Relaxed structures from a DFT study of Cl2 adsorbed on TiN(111), with a full layer of O in the places of the next N, and H on one O in three

They can include metastable forms and reference structures, such as a clean host or a free molecule. Learned potentials proposed many of the starting structures, and made any amorphous part.

A slab (Cl2H4N36O24Ti48), relaxed in vdW-DF2 with the first 48 atoms held:
114
Lattice="10.6041 0 0 -5.3021 9.1834 0 0 0 27.6696" pbc="T T F"
O 1.768 0 5.124
O 7.069 0 5.124
O -0.883 1.531 5.124
O 4.418 1.531 5.124
O 1.768 3.061 5.124
O 7.069 3.061 5.124
O -0.883 4.592 5.124
O 4.418 4.592 5.124
O -3.535 6.122 5.124
O 1.768 6.122 5.124
O -0.883 7.653 5.124
O 4.418 7.653 5.124
Ti 3.534 0 6.098
Ti 8.837 0 6.098
Ti 0.883 1.531 6.098
Ti 6.186 1.531 6.098
Ti -1.768 3.061 6.098
Ti 3.534 3.061 6.098
Ti 0.883 4.592 6.098
Ti 6.186 4.592 6.098
Ti -1.768 6.122 6.098
Ti 3.534 6.122 6.098
Ti -4.418 7.653 6.098
Ti 0.883 7.653 6.098
N 0 0 7.348
N 5.302 0 7.348
N 2.651 1.531 7.348
N 7.953 1.531 7.348
N 0 3.061 7.348
N 5.302 3.061 7.348
N -2.651 4.592 7.348
N 2.651 4.592 7.348
N 0 6.122 7.348
N 5.302 6.122 7.348
N -2.651 7.653 7.348
N 2.651 7.653 7.348
Ti 1.768 0 8.597
Ti 7.069 0 8.597
Ti -0.883 1.531 8.597
Ti 4.418 1.531 8.597
Ti 1.768 3.061 8.597
Ti 7.069 3.061 8.597
Ti -0.883 4.592 8.597
Ti 4.418 4.592 8.597
Ti -3.535 6.122 8.597
Ti 1.768 6.122 8.597
Ti -0.883 7.653 8.597
Ti 4.418 7.653 8.597
N 6.179 1.533 9.848
N 3.54 3.062 9.846
N 8.822 3.063 9.83
N 6.177 4.59 9.847
N 0.903 7.636 9.84
N -4.399 7.672 9.839
N 3.536 0.006 9.856
N 0.886 1.54 9.855
N 0.886 4.584 9.854
N -1.765 6.133 9.859
N 3.536 6.116 9.857
N 3.537 9.174 9.86
Ti 0.032 0.016 11.101
Ti 7.937 1.528 11.081
Ti -0.068 3.066 11.086
Ti 7.937 4.594 11.078
Ti 0.029 6.106 11.103
Ti 5.336 6.172 11.052
Ti 2.663 7.617 11.142
Ti -2.64 7.696 11.145
Ti 0.034 9.133 11.056
Ti 2.675 1.593 11.157
Ti 5.252 3.065 11.173
Ti 2.675 4.533 11.153
N 4.449 1.488 12.311
N 1.695 3.063 12.309
N 7.058 3.062 12.339
N 4.449 4.635 12.312
N 1.78 0.001 12.372
N -0.885 1.543 12.357
N -0.884 4.58 12.36
N -3.537 6.137 12.36
N 1.779 6.123 12.371
N 4.412 7.65 12.373
N -0.89 7.658 12.374
N 1.766 9.17 12.363
Ti 0.966 1.521 13.531
Ti 6.159 1.499 13.532
Ti 0.97 4.607 13.537
Ti 6.156 4.631 13.535
Ti 3.574 5.986 13.548
Ti 3.573 0.14 13.551
Ti 8.874 0.101 13.589
Ti 8.723 3.07 13.603
Ti -1.724 6.032 13.583
Ti 6.062 7.645 13.63
Ti 0.762 7.671 13.63
O 0.003 0.009 14.573
O 5.308 0.012 14.594
O 7.932 1.536 14.577
O 7.931 4.587 14.577
O 0.005 6.111 14.572
O 5.31 6.113 14.594
O -0.043 3.06 14.664
O 2.688 4.549 14.749
O 2.648 7.646 14.706
O -2.655 7.66 14.706
O 2.684 1.575 14.75
O 5.318 3.064 14.766
H 0.051 3.058 15.646
H 5.79 3.061 15.626
H 2.668 7.644 15.678
H -2.635 7.654 15.678
Ti 3.178 3.059 15.771
Cl 1.417 3.071 17.301
Cl 4.671 3.032 17.57
